Relaxed point defects in KInGe4Se6S4 (I-4)

Each is one defect in a periodic cell, named by the atoms that it adds and removes. Nearby atoms may have rearranged, and its site needn't be the most stable one. Unless it was free, the lattice is the bulk crystal's, which may come from another functional.

One S vacancy (Ge12In3K3S11Se18, charge -2), relaxed in r2SCAN+rVV10:
47
Lattice="4.1351 4.1351 7.9334 -8.2702 8.2702 0 -12.4052 -4.1351 7.9334" pbc="T T T"
Ge -9.908 7.445 1.184
Se -5.255 1.836 2.506
Se -8.352 8.204 2.778
In -4.273 -0.125 3.909
Se -4.213 4.152 5.114
Se -6.031 -1.39 5.267
Se -2.361 0.982 5.302
Se -6.039 7.462 5.348
Se -10.415 0.664 5.488
Se -11.681 4.036 5.577
Ge -3.518 2.503 6.641
Ge -5.034 5.787 6.594
Ge -12.94 5.607 6.759
Ge -10.834 2.423 7.298
K -8.138 -0.46 7.734
K -16.062 0.468 7.706
S -6.8 5.06 7.75
S -5.229 1.677 7.843
S -3.347 6.595 7.827
S -4.966 9.937 7.838
S -14.727 4.737 7.863
S 1.635 4.958 7.867
S -11.603 -1.639 7.996
S -1.85 3.172 7.975
S -18.18 3.307 8.04
K -8.653 8.082 7.982
S -12.936 1.585 8.162
S -11.75 6.846 8.17
Ge -6.036 3.387 9.062
Ge -2.729 4.89 9.147
Ge -10.654 4.958 9.127
Ge -13.771 3.269 9.309
Ge -19.134 4.946 9.25
Se -7.845 2.442 10.132
Se -7.355 10.41 10.354
Se -15.531 2.226 10.501
Se -17.58 6.129 10.527
Se -4.461 4.243 10.613
Se -9.403 6.363 10.73
Se -12.386 4.346 10.826
In -16.437 4.196 11.855
In -8.279 4.408 11.936
Se -8.095 0.105 13.085
Se -10.234 3.109 13.217
Se -14.511 5.214 13.285
Ge -9.062 1.644 14.579
Ge -15.684 6.728 14.616

One S vacancy (Ge12In3K3S11Se18, charge -1, atomic moments summing to 0.7 μB), relaxed in r2SCAN+rVV10:
47
Lattice="4.1351 4.1351 7.9334 -8.2702 8.2702 0 -12.4052 -4.1351 7.9334" pbc="T T T"
Se -5.236 1.852 2.442
Se -8.352 8.197 2.774
In -4.262 -0.092 3.872
Se -4.305 4.088 5.1
Se -6.087 -1.213 5.302
Se -2.349 0.97 5.281
Se -12.043 4.034 5.34
Se -6.112 7.373 5.355
Se -10.302 0.924 5.584
Ge -3.521 2.474 6.618
Ge -5.093 5.707 6.605
Ge -13.07 5.644 6.683
Ge -11.096 2.68 7.116
S -6.813 4.963 7.814
S -3.425 6.561 7.832
S -4.972 9.947 7.824
K -8.142 -0.415 7.884
K -16.209 0.307 7.862
S -5.194 1.603 7.855
S -1.847 3.186 7.921
S -14.792 4.835 7.904
S 1.65 4.99 7.864
K -8.501 8.16 7.897
S -11.569 -1.625 8.035
S -18.162 3.304 8.047
S -11.56 6.678 7.962
S -12.942 1.675 8.143
Ge -5.971 3.309 9.091
Ge -10.646 4.853 9.098
Ge -2.716 4.88 9.121
Ge -5.772 11.596 9.106
Ge -13.82 3.342 9.311
Ge -19.112 4.936 9.274
Se -7.717 2.374 10.287
Se -7.367 10.427 10.332
Se -15.471 2.222 10.553
Se -4.376 4.136 10.618
Se -17.571 6.088 10.589
Se -9.267 6.241 10.566
Se -12.348 4.39 10.775
In -16.484 4.144 11.935
In -8.149 4.402 11.994
Se -8.061 0.128 13.107
Se -10.118 3.24 13.323
Se -14.544 5.151 13.354
Ge -9.02 1.661 14.616
Ge -15.674 6.734 14.631

One S vacancy (Ge12In3K3S11Se18, charge +1, atomic moments summing to 0.6 μB), relaxed in r2SCAN+rVV10:
47
Lattice="4.1351 4.1351 7.9334 -8.2702 8.2702 0 -12.4052 -4.1351 7.9334" pbc="T T T"
K -4.16 4.149 0.03
Ge -9.866 7.506 1.244
Se -11.43 6.363 2.537
Se -5.158 1.98 2.556
Se -8.298 8.345 2.771
In -4.163 0.02 3.953
In -4.187 8.295 4.021
Se -12.428 4.072 5.15
Se -4.224 4.106 5.216
Se -6.133 -0.969 5.336
Se -2.223 0.997 5.386
Se -6.153 7.277 5.398
Se -10.337 1.205 5.547
Ge -13.273 5.714 6.603
Ge -3.351 2.523 6.726
Ge -5.014 5.733 6.709
Ge -11.544 2.75 6.884
S -11.523 6.478 7.792
S -11.551 -1.589 7.931
S -6.709 4.797 7.885
S -14.911 4.964 7.947
S 1.63 5.022 7.94
K -8.276 8.47 7.877
S -4.961 9.957 7.92
K -8.157 -0.214 7.962
S -4.934 1.56 8.002
S -13.181 1.68 7.985
S -18.174 3.349 7.958
S -1.69 3.34 7.981
S -3.408 6.656 7.958
Ge -10.864 4.556 8.767
Ge -5.738 3.245 9.228
Ge -14.02 3.337 9.232
Ge -19.085 4.989 9.201
Ge -2.599 4.987 9.21
Se -9.014 5.601 9.933
Se -15.595 2.216 10.526
Se -17.535 6.11 10.528
Se -7.305 2.161 10.564
Se -12.264 4.089 10.614
Se -4.221 4.212 10.73
In -8.108 4.177 12.055
Se -8.283 0.053 13.111
Se -14.615 5.129 13.329
Se -10.151 3.285 13.363
Ge -9.07 1.652 14.644
Ge -15.716 6.725 14.625

One Se vacancy (Ge12In3K3S12Se17, charge -2), relaxed in r2SCAN+rVV10:
47
Lattice="4.1351 4.1351 7.9334 -8.2702 8.2702 0 -12.4052 -4.1351 7.9334" pbc="T T T"
Ge -9.369 7.607 1.982
Se -5.257 1.907 2.497
In -4.206 -0.151 3.778
In -4.191 8.243 3.999
Se -12.309 4.135 5.13
Se -4.406 4.169 5.123
Se -2.305 1.006 5.209
Se -10.505 0.941 5.329
Se -6.223 7.382 5.426
Se -6.078 -0.958 5.454
Ge -3.483 2.518 6.534
Ge -11.621 2.493 6.663
Ge -13.181 5.702 6.658
Ge -5.168 5.74 6.708
K -7.194 10.539 6.783
S -17.89 3.353 7.71
S -11.332 -1.705 7.805
S -5.12 1.594 7.786
S -1.824 3.292 7.828
K -16.52 0.094 7.939
S -13.277 1.597 7.91
S -14.883 4.912 7.894
S -11.522 6.592 7.875
S -3.491 6.601 7.921
K -8.4 -0.321 7.975
S -9.949 3.177 7.986
S -6.768 4.931 8.035
S 1.925 5.019 8.374
S -4.562 9.962 8.447
Ge -5.833 3.221 9.148
Ge -2.679 4.922 9.132
Ge -14.013 3.287 9.189
Ge -19.23 4.679 9.179
Ge -10.786 4.912 9.156
Se -7.487 10.406 10.262
Se -7.337 2.045 10.495
Se -15.524 2.143 10.546
Se -17.647 5.964 10.534
Se -9.21 5.978 10.478
Se -4.186 3.961 10.655
Se -12.421 4.163 10.676
In -8.347 4.003 11.923
Se -8.496 -0.234 13.32
Se -10.229 2.996 13.385
Se -14.634 4.951 13.39
Ge -9.005 1.561 14.811
Ge -15.581 6.583 14.805

One Se vacancy (Ge12In3K3S12Se17, charge -1, atomic moments summing to 0.7 μB), loosely relaxed in r2SCAN+rVV10:
47
Lattice="4.1351 4.1351 7.9334 -8.2702 8.2702 0 -12.4052 -4.1351 7.9334" pbc="T T T"
Ge -9.555 7.648 1.527
Se -11.282 6.335 2.646
Se -5.139 1.945 2.665
In -4.074 -0.055 3.99
In -4.214 8.235 4.01
Se -12.556 4.009 5.156
Se -4.022 4.148 5.272
Se -6.065 -0.969 5.439
Se -10.577 0.834 5.403
Se -2.126 0.933 5.443
Se -6.116 7.263 5.479
K 1.022 2.401 5.967
Ge -11.682 2.44 6.669
Ge -13.256 5.663 6.679
Ge -3.241 2.497 6.759
Ge -4.966 5.701 6.774
S -11.546 6.539 7.812
S -4.907 1.566 7.931
S -9.967 3.17 7.908
S -18.113 3.337 7.892
K -0.03 8.242 7.925
S -11.625 -1.72 7.981
S -13.301 1.574 7.984
S -14.952 4.931 7.965
S -6.626 4.874 8.003
S 1.644 4.948 8.013
S -3.321 6.614 8.015
K -8.53 -0.319 8.093
S -1.608 3.256 8.087
S -4.863 9.986 8.078
Ge -10.792 4.887 9.104
Ge -5.711 3.22 9.198
Ge -14.033 3.299 9.206
Ge -19.445 4.673 9.27
Ge -2.534 4.938 9.272
Se -9.157 5.969 10.338
Se -7.267 2.049 10.483
Se -15.605 2.184 10.51
Se -4.143 4.059 10.738
Se -12.413 4.175 10.663
Se -17.973 5.943 10.727
In -8.342 4.02 11.821
Se -8.357 -0.064 13.148
Se -10.29 3.078 13.262
Se -14.621 5.079 13.28
Ge -9.133 1.599 14.657
Ge -15.672 6.641 14.668

One Ge vacancy (Ge11In3K3S12Se18, charge -4), loosely relaxed in r2SCAN+rVV10:
47
Lattice="4.1351 4.1351 7.9334 -8.2702 8.2702 0 -12.4052 -4.1351 7.9334" pbc="T T T"
Ge -9.708 7.386 1.288
Se -5.084 1.818 2.363
Se -8.269 8.49 2.6
In -4.023 -0.171 3.712
Se -2.189 1.004 5.137
Se -4.271 4.039 5.096
Se -5.956 -0.901 5.322
Se -12.557 4.072 5.263
Se -6.165 7.159 5.254
Se -10.655 0.871 5.541
K -7.353 10.256 5.886
Ge -3.429 2.401 6.561
Ge -5.041 5.677 6.61
Ge -13.159 5.843 6.704
Ge -11.652 2.547 6.827
S 1.552 4.54 7.664
S -11.334 6.707 7.689
S -1.736 3.136 7.847
S -3.309 6.521 7.775
S -5.054 1.532 7.851
S -6.65 4.884 7.945
S -4.769 9.852 7.915
K -15.998 0.008 7.952
S -9.898 3.301 7.998
S -14.846 5.324 8.092
S -13.258 1.882 8.241
K -9.899 -2.455 8.286
S -12.684 -1.015 8.271
S -17.779 2.678 8.497
Ge -2.564 4.853 9.039
Ge -5.77 3.214 9.144
Ge -10.691 5.089 9.111
Ge -13.961 3.682 9.378
Se -7.336 10.274 10.257
Se -9 6.041 10.387
Se -7.293 2.114 10.495
Se -4.119 4.048 10.618
Se -12.319 4.691 10.745
Se -15.381 2.542 10.785
Se -9.543 -1.704 11.288
In -8.406 4.005 11.934
In -16.655 4.536 12.029
Se -10.367 2.702 12.968
Se -14.527 4.984 13.475
Se -7.457 0.326 13.743
Ge -9.163 1.661 14.784
Ge -15.24 6.588 15.036

One Ge vacancy (Ge11In3K3S12Se18, charge -3, atomic moments summing to 0.6 μB), relaxed in r2SCAN+rVV10:
47
Lattice="4.1351 4.1351 7.9334 -8.2702 8.2702 0 -12.4052 -4.1351 7.9334" pbc="T T T"
Ge -9.805 7.506 1.209
Se -8.164 8.774 2.254
Se -5.127 1.883 2.478
Se -11.346 6.253 2.502
In -4.086 -0.096 3.838
Se -4.154 4.065 5.15
Se -2.223 0.95 5.342
Se -12.46 3.995 5.259
Se -6.122 7.194 5.27
Se -6.001 -1.003 5.364
Se -10.602 0.703 5.652
K 0.934 2.099 5.667
Ge -5.008 5.7 6.629
Ge -3.377 2.463 6.684
Ge -13.121 5.75 6.7
Ge -11.58 2.468 6.828
S 1.41 4.61 7.607
S -11.338 6.63 7.732
S -3.31 6.592 7.821
K -9.706 -2.362 7.892
S -5.009 1.552 7.91
S -6.648 4.893 7.915
S -4.866 9.927 7.899
K -16.208 0.06 7.967
S -9.852 3.234 8.013
S -1.702 3.189 7.985
S -14.792 5.143 8.066
S -13.211 1.76 8.187
S -17.853 2.75 8.421
S -12.668 -1.311 8.569
Ge -2.588 4.927 9.114
Ge -10.66 5.011 9.127
Ge -5.764 3.253 9.16
Ge -13.936 3.516 9.368
Se -9.004 6.039 10.398
Se -7.289 2.127 10.497
Se -15.413 2.425 10.749
Se -4.173 4.144 10.67
Se -12.294 4.512 10.733
Se -9.586 -1.83 11
In -8.338 4.037 11.933
In -16.652 4.491 11.911
Se -10.344 2.941 13.148
Se -14.595 5.052 13.409
Se -7.64 0.323 13.648
Ge -9.229 1.658 14.806
Ge -15.332 6.625 14.989

One In vacancy (Ge12In2K3S12Se18, charge -3), relaxed in r2SCAN+rVV10:
47
Lattice="4.1351 4.1351 7.9334 -8.2702 8.2702 0 -12.4052 -4.1351 7.9334" pbc="T T T"
Ge -10.019 7.422 1.306
Se -4.9 1.891 2.397
Se -8.384 8.379 2.756
In -4.153 8.201 3.981
Se -4.366 3.982 5.138
Se -12.363 4.192 5.198
Se -6.113 -0.912 5.45
Se -2.353 0.719 5.447
Se -10.451 0.994 5.415
Se -6.115 7.251 5.355
Ge -3.312 2.39 6.581
Ge -13.274 5.846 6.65
Ge -11.601 2.573 6.693
Ge -4.957 5.664 6.652
S -1.695 3.341 7.809
S -3.312 6.614 7.822
K -8.319 8.609 7.83
S -11.482 -1.669 7.868
K -8.064 -0.013 7.904
S -13.243 1.616 7.911
S 1.662 4.998 7.897
S -11.545 6.605 7.937
S -4.964 9.955 7.903
S -4.994 1.668 7.974
S -9.919 3.239 8.015
S -18.181 3.258 7.979
S -14.862 4.942 8.004
S -6.623 5.021 8.017
K -0.202 8.163 7.963
Ge -13.996 3.285 9.205
Ge -5.643 3.383 9.217
Ge -19.123 4.91 9.202
Ge -10.82 4.938 9.199
Ge -2.382 5.018 9.157
Se -7.426 10.469 10.411
Se -15.528 2.114 10.529
Se -7.252 2.253 10.505
Se -17.513 6.022 10.479
Se -9.26 6.097 10.491
Se -12.362 4.023 10.733
Se -4.032 4.223 10.687
In -8.246 4.178 11.898
Se -8.16 0.044 13.073
Se -14.586 5.157 13.238
Se -10.169 3.198 13.345
Ge -9.051 1.589 14.612
Ge -15.729 6.673 14.611

One In vacancy (Ge12In2K3S12Se18, charge -2, atomic moments summing to 0.6 μB), loosely relaxed in r2SCAN+rVV10:
47
Lattice="4.1351 4.1351 7.9334 -8.2702 8.2702 0 -12.4052 -4.1351 7.9334" pbc="T T T"
Se -4.925 1.709 2.313
Se -8.415 8.257 2.77
In -4.169 8.244 3.967
Se -4.561 3.955 5.076
Se -11.912 4.34 5.221
Se -2.852 0.596 5.297
Se -6.146 7.259 5.316
Se -5.514 -0.673 5.371
Se -10.33 1.001 5.516
Ge -3.596 2.372 6.554
Ge -5.04 5.656 6.623
Ge -12.932 5.915 6.663
Ge -11.426 2.644 6.765
S -1.834 3.139 7.684
S -3.29 6.494 7.716
S -13.205 1.77 7.824
S -14.7 5.11 7.827
K -8.408 8.464 7.811
S -11.571 -1.688 7.91
K -7.985 -0.116 7.854
S 1.602 4.956 7.933
S -4.992 9.891 7.878
S -5.214 1.678 7.983
S -18.224 3.268 7.967
K -0.224 8.139 8.011
S -6.671 5.084 8.059
S -11.332 6.674 8.07
S -9.82 3.233 8.209
Ge -13.954 3.423 9.128
Ge -2.417 4.884 9.051
Ge -19.181 4.889 9.216
Ge -5.911 11.487 9.207
Ge -5.748 3.418 9.27
Ge -10.701 4.966 9.351
Se -7.506 10.404 10.328
Se -15.553 2.255 10.373
Se -17.547 6.03 10.439
Se -7.273 2.281 10.63
Se -4.018 4.156 10.649
Se -12.41 4.145 10.749
Se -9.203 6.136 10.698
In -8.198 4.195 12.084
Se -8.247 0.024 13.072
Se -14.617 5.141 13.268
Se -10.19 3.223 13.424
Ge -9.117 1.549 14.643
Ge -15.772 6.671 14.609

One interstitial S atom (Ge12In3K3S13Se18, charge -2), loosely relaxed in r2SCAN+rVV10:
49
Lattice="4.1351 4.1351 7.9334 -8.2702 8.2702 0 -12.4052 -4.1351 7.9334" pbc="T T T"
K -3.988 4.082 0.099
Se -4.998 1.687 2.526
Se -8.259 8.023 2.781
In -4.297 -0.402 4.262
Se -12.657 4.093 5.117
Se -4.117 4.152 5.059
Se -2.116 1.047 5.152
Se -6.937 -1.356 5.276
S -8.956 -2.075 5.435
Se -5.994 7.358 5.41
Se -10.54 0.772 5.534
Ge -3.263 2.505 6.515
Ge -13.258 5.981 6.473
Ge -11.683 2.548 6.559
Ge -4.879 5.719 6.629
S -4.96 1.574 7.682
S -1.622 3.249 7.835
S -9.936 3.251 7.802
S -6.605 4.932 7.811
S -11.427 6.598 7.833
S -3.211 6.605 7.848
K -8.451 8.258 7.833
S -4.835 9.895 7.784
S -13.271 1.676 7.931
S 1.647 4.826 7.865
K -8.457 -0.199 7.969
S -18.055 3.373 8.014
S -14.738 5.106 8.091
S -11.719 -1.64 8.158
Ge -5.704 3.236 8.992
Ge -10.71 4.922 9.084
Ge -2.48 4.891 9.115
Ge -5.723 11.458 9.133
Ge -13.911 3.404 9.198
Ge -19.109 4.911 9.281
Se -7.317 2.109 10.247
Se -9.066 5.966 10.392
Se -7.258 10.278 10.371
Se -4.168 4.087 10.539
Se -15.451 2.258 10.557
Se -17.625 6.109 10.629
Se -12.203 4.054 10.682
In -8.173 4.001 11.833
In -16.432 4.202 11.945
Se -7.992 0.131 13.129
Se -10.166 3.096 13.311
Se -14.431 5.197 13.292
Ge -15.552 6.745 14.628
Ge -9.048 1.567 14.658

One interstitial S atom (Ge12In3K3S13Se18, charge -1, atomic moments summing to 0.6 μB), loosely relaxed in r2SCAN+rVV10:
49
Lattice="4.1351 4.1351 7.9334 -8.2702 8.2702 0 -12.4052 -4.1351 7.9334" pbc="T T T"
Se -4.864 1.789 2.286
Se -8.313 8 2.679
In -4.289 -0.304 3.931
In -4.067 8.144 3.996
Se -2.181 0.957 5.139
Se -4.377 4.038 5.062
Se -12.675 4.335 5.177
Se -10.46 1.109 5.322
Se -6.077 7.251 5.386
S -8.478 -1.838 5.779
Se -6.582 -0.798 5.869
Ge -3.284 2.494 6.464
Ge -11.688 2.674 6.533
Ge -4.953 5.659 6.656
Ge -13.461 5.781 6.875
S -1.555 3.349 7.587
S -9.956 3.479 7.73
S 1.702 4.803 7.724
K -8.511 8.337 7.73
S -4.886 9.823 7.675
S -4.836 1.585 7.82
S -3.264 6.579 7.802
K -16.431 0.015 7.894
S -13.173 1.61 7.858
S -18.089 3.214 7.979
S -11.628 -1.735 8.053
S -15.029 4.801 8.131
S -6.529 4.929 8.06
S -11.803 6.67 8.112
K -8.912 0.156 8.221
Ge -2.396 4.897 9.002
Ge -5.734 11.416 9.002
Ge -13.937 3.212 9.23
Ge -5.547 3.234 9.151
Ge -19.079 4.807 9.228
Ge -10.831 4.955 9.177
Se -7.306 10.246 10.215
Se -7.175 2.155 10.428
Se -9.185 6.062 10.396
Se -15.427 2.031 10.587
Se -3.837 3.936 10.606
Se -17.602 5.954 10.616
Se -12.248 3.909 10.717
In -8.154 4.123 11.811
Se -7.922 0.056 13.033
Se -14.459 5.088 13.198
Se -10.068 3.131 13.283
Ge -8.969 1.513 14.545
Ge -15.575 6.63 14.544

One interstitial S atom (Ge12In3K3S13Se18, charge -3, atomic moments summing to 0.7 μB), loosely relaxed in r2SCAN+rVV10:
49
Lattice="4.1351 4.1351 7.9334 -8.2702 8.2702 0 -12.4052 -4.1351 7.9334" pbc="T T T"
Se -5.038 1.766 2.434
Se -8.258 7.963 2.772
In -4.347 -0.351 4.225
Se -4.141 4.161 5.028
Se -2.053 1.097 5.078
Se -12.657 4.242 5.162
Se -7.077 -1.251 5.262
S -9.083 -2.055 5.409
Se -6.025 7.364 5.404
Se -10.513 0.786 5.607
Ge -3.247 2.496 6.449
Ge -11.68 2.639 6.528
Ge -4.949 5.689 6.609
Ge -13.303 6.168 6.571
S -4.966 1.533 7.569
S -9.93 3.244 7.831
S -1.632 3.291 7.774
S -6.667 4.875 7.768
K -8.499 8.274 7.838
S -4.8 9.876 7.77
S -13.297 1.754 7.892
S 1.673 4.816 7.87
S -3.326 6.585 7.864
K -8.515 -0.262 7.989
S -18.014 3.359 8.026
S -11.316 6.638 7.978
K -16.343 -0.038 8.054
S -11.696 -1.674 8.181
S -14.805 5.156 8.161
Ge -5.714 3.17 8.917
Ge -10.628 4.937 9.141
Ge -2.52 4.885 9.101
Ge -5.725 11.417 9.113
Ge -13.913 3.462 9.198
Ge -19.091 4.871 9.309
Se -7.315 2.044 10.203
Se -7.27 10.256 10.313
Se -4.153 3.928 10.508
Se -8.972 5.918 10.493
Se -15.416 2.254 10.576
Se -12.177 4.035 10.69
Se -17.656 6.086 10.699
In -8.044 3.942 11.862
In -16.422 4.168 11.969
Se -7.965 0.106 13.129
Se -10.096 3.08 13.319
Se -14.398 5.164 13.296
Ge -15.506 6.721 14.632
Ge -9.016 1.539 14.667

One interstitial Se atom (Ge12In3K3S12Se19, charge -2), relaxed in r2SCAN+rVV10:
49
Lattice="4.1351 4.1351 7.9334 -8.2702 8.2702 0 -12.4052 -4.1351 7.9334" pbc="T T T"
Ge -9.875 7.406 1.378
Se -4.914 1.921 2.524
Se -11.365 6.262 2.783
Se -8.21 8.213 2.836
In -4.185 8.103 3.988
In -4.181 -0.022 4.082
Se -13.277 4.196 4.591
Se -4.274 4.138 5.255
Se -10.511 0.891 5.441
Se -2.145 1.009 5.419
Se -6.118 7.31 5.56
Se -5.969 -0.636 5.828
Ge -11.664 2.737 6.544
Ge -13.324 5.581 6.551
Ge -3.253 2.602 6.698
Ge -4.98 5.733 6.844
S -13.414 1.56 7.724
S -11.471 6.184 7.741
S -11.538 -1.726 7.912
S -1.544 3.457 7.866
S -14.992 4.886 7.914
K -8.442 -0.018 8.036
S -18.235 3.154 8.006
S -3.279 6.656 7.963
S -5.058 9.828 8.037
S -4.715 1.655 8.105
S -6.598 4.892 8.143
S 1.654 4.967 8.13
S -9.923 2.824 8.16
K -9.317 8.581 8.672
Ge -14.137 3.132 9.08
Ge -10.792 4.565 9.17
Ge -19.071 4.874 9.199
Ge -2.45 5.014 9.23
Ge -5.555 3.307 9.354
Se -15.725 2.063 10.422
Se -9.31 5.728 10.542
Se -17.485 5.978 10.497
Se -7.022 1.994 10.608
Se -12.545 3.948 10.632
Se -4.008 4.299 10.821
Se -11.055 9.056 11.365
In -8.167 3.887 11.971
Se -8.36 -0.141 13.198
Se -10.227 2.973 13.279
Se -14.698 4.945 13.426
K -11.703 6.523 13.359
Ge -9.128 1.505 14.7
Ge -15.812 6.534 14.716

One interstitial Se atom (Ge12In3K3S12Se19, charge -1, atomic moments summing to 0.6 μB), relaxed in r2SCAN+rVV10:
49
Lattice="4.1351 4.1351 7.9334 -8.2702 8.2702 0 -12.4052 -4.1351 7.9334" pbc="T T T"
Ge -9.86 7.433 1.353
Se -4.958 1.969 2.54
Se -11.394 6.335 2.736
Se -8.201 8.218 2.822
In -4.218 8.104 4.016
In -4.132 0.06 4.076
Se -13.047 4.257 4.711
Se -10.522 0.946 5.333
Se -4.269 4.17 5.261
Se -2.103 1.042 5.41
Se -6.148 7.31 5.588
Se -5.994 -0.588 5.784
Ge -11.741 2.586 6.568
Ge -13.357 5.701 6.613
Ge -3.226 2.632 6.682
Ge -4.998 5.737 6.864
S -11.464 6.217 7.717
S -13.443 1.518 7.771
S -1.519 3.492 7.846
S -11.533 -1.722 7.895
S -15.014 4.865 7.873
K -8.511 -0.023 8.017
S -4.697 1.63 8.045
S -18.236 3.157 7.989
S -5.069 9.841 8.029
S -9.979 2.881 8.068
S 1.66 4.992 8.12
S -3.355 6.654 8.071
S -6.594 4.87 8.18
K -9.291 8.602 8.638
Ge -14.16 3.142 9.106
Ge -10.836 4.597 9.16
Ge -19.061 4.879 9.187
Ge -2.449 4.995 9.25
Ge -5.55 3.249 9.318
Se -15.743 2.07 10.426
Se -9.335 5.728 10.531
Se -17.466 5.969 10.484
Se -7.053 1.955 10.558
Se -12.561 3.969 10.631
Se -3.925 4.046 10.824
Se -10.902 8.985 11.536
In -8.186 3.845 11.92
Se -8.365 -0.145 13.185
Se -10.223 2.995 13.276
Se -14.709 4.912 13.447
K -11.691 6.416 13.454
Ge -9.12 1.506 14.684
Ge -15.817 6.531 14.707

One interstitial Ge atom (Ge13In3K3S12Se18, charge +2), relaxed in r2SCAN+rVV10:
49
Lattice="4.1351 4.1351 7.9334 -8.2702 8.2702 0 -12.4052 -4.1351 7.9334" pbc="T T T"
Ge -9.853 7.427 1.313
Se -5.152 1.985 2.597
Se -11.423 6.29 2.613
Se -8.239 8.208 2.819
In -4.104 -0.01 3.978
Se -12.58 4.146 5.098
Se -10.509 0.989 5.208
Se -2.16 1.261 5.175
Se -4.288 4.281 5.192
Se -6.173 7.371 5.419
Se -6.039 -0.858 5.469
Ge -11.6 2.603 6.556
Ge -3.352 2.652 6.594
Ge -13.184 5.772 6.692
Ge -5.065 5.83 6.715
S -9.814 3.335 7.699
S -11.398 6.657 7.748
K -8.345 8.775 7.72
S -4.909 1.587 7.842
S -1.681 3.502 7.842
K -8.529 -0.112 7.91
S -13.113 1.675 7.929
S -18.176 3.326 7.946
S -11.642 -1.651 7.973
K -16.364 0.297 7.972
S -4.973 9.884 7.972
S 1.6 4.938 8.061
S -14.8 5.048 8.051
S -6.63 4.996 8.196
S -3.636 6.747 8.257
Ge -10.65 4.968 9.011
Ge -5.782 3.071 9.199
Ge -13.842 3.378 9.212
Ge -19.095 4.94 9.214
Ge -2.527 5.015 9.209
Ge -5.643 6.288 10.139
Se -9.007 5.959 10.38
Se -17.509 6.055 10.496
Se -7.273 1.957 10.555
Se -15.336 2.206 10.577
Se -12.173 4.234 10.631
Se -4.219 4.143 10.714
In -8.376 3.936 11.917
In -16.522 4.112 11.893
Se -8.392 -0.074 13.152
Se -10.292 3.079 13.375
Se -14.63 4.993 13.432
Ge -9.139 1.531 14.693
Ge -15.72 6.645 14.652

One interstitial Ge atom (Ge13In3K3S12Se18, charge +1, atomic moments summing to 0.7 μB), relaxed in r2SCAN+rVV10:
49
Lattice="4.1351 4.1351 7.9334 -8.2702 8.2702 0 -12.4052 -4.1351 7.9334" pbc="T T T"
Ge -9.847 7.382 1.319
Se -5.121 1.912 2.529
Se -11.407 6.236 2.616
Se -8.256 8.258 2.799
In -4.152 -0.068 3.965
Se -2.297 1.27 5.197
Se -12.472 4.049 5.151
Se -4.637 4.212 5.315
Se -6.062 7.585 5.259
Se -6.068 -1.017 5.414
Se -10.481 0.864 5.35
Ge -11.518 2.511 6.639
Ge -3.535 2.601 6.66
Ge -13.154 5.69 6.69
Ge -5.146 6.03 6.687
S -1.76 3.498 7.739
K -8.4 8.694 7.682
S -9.766 3.306 7.8
S -11.413 6.606 7.799
S -11.671 -1.696 7.907
K -8.254 0.031 7.931
K -16.323 0.185 7.996
S -13.055 1.594 7.997
S -18.17 3.291 7.953
S 1.571 4.828 8.011
S -14.783 4.936 8.022
S -4.932 9.829 8.004
S -4.84 1.489 8.081
S -3.489 6.792 8.135
S -6.735 5.761 8.238
Ge -6.006 3.168 9.118
Ge -10.647 4.934 9.087
Ge -13.829 3.296 9.227
Ge -19.096 4.937 9.17
Ge -2.562 4.969 9.17
Ge -5.332 6.688 9.944
Se -17.477 6.106 10.363
Se -9.069 5.937 10.49
Se -15.365 2.17 10.577
Se -4.326 4.308 10.628
Se -7.232 1.917 10.714
Se -12.21 4.193 10.667
In -16.421 4.204 11.779
In -8.348 3.911 11.974
Se -8.404 -0.149 13.143
Se -10.329 3.03 13.375
Se -14.55 5.035 13.379
Ge -9.176 1.47 14.663
Ge -15.706 6.603 14.653

One interstitial In atom (Ge12In4K3S12Se18, charge +1), relaxed in r2SCAN+rVV10:
49
Lattice="4.1351 4.1351 7.9334 -8.2702 8.2702 0 -12.4052 -4.1351 7.9334" pbc="T T T"
Ge -9.856 7.422 1.251
Se -11.444 6.303 2.545
Se -5.116 1.963 2.556
Se -8.272 8.238 2.772
In -4.126 -0.007 3.952
Se -12.433 4.156 5.136
Se -4.213 4.205 5.183
Se -10.486 0.968 5.323
Se -2.191 1.097 5.291
Se -6.062 -0.923 5.416
Se -6.107 7.343 5.405
Ge -11.581 2.576 6.645
Ge -3.351 2.588 6.646
Ge -13.206 5.756 6.683
Ge -4.983 5.792 6.707
K -8.405 8.441 7.812
S -11.609 -1.655 7.927
S -13.17 1.643 7.918
S -4.981 1.648 7.888
S -9.856 3.333 7.851
S -1.66 3.342 7.909
S -14.869 4.968 7.948
S -11.519 6.658 7.865
S -4.952 9.876 7.926
K -8.313 -0.065 7.965
K -16.489 0.081 7.953
S -18.172 3.299 7.951
S 1.618 4.919 7.96
S -3.356 6.68 7.997
S -6.62 5.052 8.08
Ge -10.757 4.966 9.115
Ge -13.937 3.334 9.181
Ge -5.756 3.273 9.187
Ge -19.091 4.938 9.184
Ge -2.515 4.969 9.173
Se -7.286 2.136 10.507
Se -15.482 2.193 10.498
Se -17.53 6.073 10.482
Se -9.18 6.059 10.46
In -5.633 6.897 10.56
Se -4.133 4.129 10.698
Se -12.328 4.182 10.666
In -16.53 4.132 11.887
In -8.354 4.053 11.912
Se -8.295 -0.034 13.109
Se -10.27 3.11 13.341
Se -14.588 5.076 13.33
Ge -9.108 1.55 14.632
Ge -15.708 6.656 14.619
